Relaxed surfaces of Tb2Ni2Sn (P4/mbm)

Miller indices refer to the conventional cell with roughly a = 7.4 Å, c = 3.6 Å. A slab's termination, or an adsorbate's site, needn't be the most stable one. Unless it was free, the lattice is the bulk crystal's, which may come from another functional.

A (001) slab (12 Ni, 6 Sn and 12 Tb atoms), relaxed in r2SCAN with the first 16 atoms held:
30
Lattice="7.3283 0 0 0 7.3283 0 0 0 24.5642" pbc="T T F"
Sn 0 0 6.48
Sn 3.664 3.664 6.48
Ni 4.57 0.906 6.552
Ni 0.906 2.758 6.552
Ni 6.422 4.57 6.552
Ni 2.758 6.422 6.552
Tb 2.386 1.278 8.276
Tb 6.05 2.386 8.276
Tb 1.278 4.942 8.276
Tb 4.942 6.05 8.276
Sn 0 0 10.114
Ni 4.537 0.872 10.114
Ni 0.872 2.792 10.114
Sn 3.664 3.664 10.114
Ni 6.456 4.537 10.114
Ni 2.792 6.456 10.114
Tb 2.386 1.278 11.942
Tb 6.05 2.386 11.942
Tb 1.278 4.942 11.942
Tb 4.942 6.05 11.942
Sn 0 0 13.847
Sn 3.664 3.664 13.847
Ni 4.541 0.877 13.871
Ni 0.877 2.787 13.871
Ni 6.452 4.541 13.871
Ni 2.787 6.452 13.871
Tb 2.382 1.282 15.468
Tb 6.046 2.382 15.468
Tb 1.282 4.946 15.468
Tb 4.946 6.046 15.468

A (001) slab (12 Ni, 6 Sn and 12 Tb atoms), relaxed in r2SCAN with the first 14 atoms held:
30
Lattice="7.3283 0 0 0 7.3283 0 0 0 24.5642" pbc="T T F"
Tb 2.381 1.283 6.589
Tb 6.045 2.381 6.589
Tb 1.283 4.947 6.589
Tb 4.947 6.045 6.589
Sn 0 0 8.206
Ni 4.539 0.875 8.187
Ni 0.875 2.789 8.187
Sn 3.664 3.664 8.206
Ni 6.453 4.539 8.187
Ni 2.789 6.453 8.187
Tb 2.376 1.289 10.114
Tb 6.04 2.376 10.114
Tb 1.289 4.953 10.114
Tb 4.953 6.04 10.114
Ni 4.539 0.874 11.913
Ni 0.874 2.79 11.913
Ni 6.454 4.539 11.913
Ni 2.79 6.454 11.913
Sn 0 0 11.989
Sn 3.664 3.664 11.989
Tb 2.394 1.27 13.779
Tb 6.058 2.394 13.779
Tb 1.27 4.934 13.779
Tb 4.934 6.058 13.779
Ni 4.572 0.908 15.499
Ni 0.908 2.756 15.499
Ni 6.42 4.572 15.499
Ni 2.756 6.42 15.499
Sn 0 0 15.568
Sn 3.664 3.664 15.568

A (001) slab with O added as an adsorbate (12 Ni, 1 O, 6 Sn and 12 Tb atoms), relaxed in r2SCAN with the first 16 atoms held:
31
Lattice="7.3283 0 0 0 7.3283 0 0 0 24.5642" pbc="T T F"
Sn 0 0 6.48
Sn 3.664 3.664 6.48
Ni 4.57 0.906 6.552
Ni 0.906 2.758 6.552
Ni 6.422 4.57 6.552
Ni 2.758 6.422 6.552
Tb 2.386 1.278 8.276
Tb 6.05 2.386 8.276
Tb 1.278 4.942 8.276
Tb 4.942 6.05 8.276
Sn 0 0 10.114
Ni 4.537 0.872 10.114
Ni 0.872 2.792 10.114
Sn 3.664 3.664 10.114
Ni 6.456 4.537 10.114
Ni 2.792 6.456 10.114
Tb 2.395 1.269 11.949
Tb 4.944 6.048 11.95
Tb 6.042 2.379 11.957
Tb 1.285 4.95 11.957
Ni 0.874 2.793 13.67
Ni 4.527 0.878 13.894
Sn 3.678 3.658 13.887
Ni 6.44 4.552 13.888
Ni 2.784 6.469 13.895
Sn 0.006 7.314 13.887
Tb 4.902 6.09 15.48
Tb 2.278 1.386 15.582
Tb 6.173 2.413 15.585
Tb 1.251 4.819 15.586
O 0.833 2.831 16.431
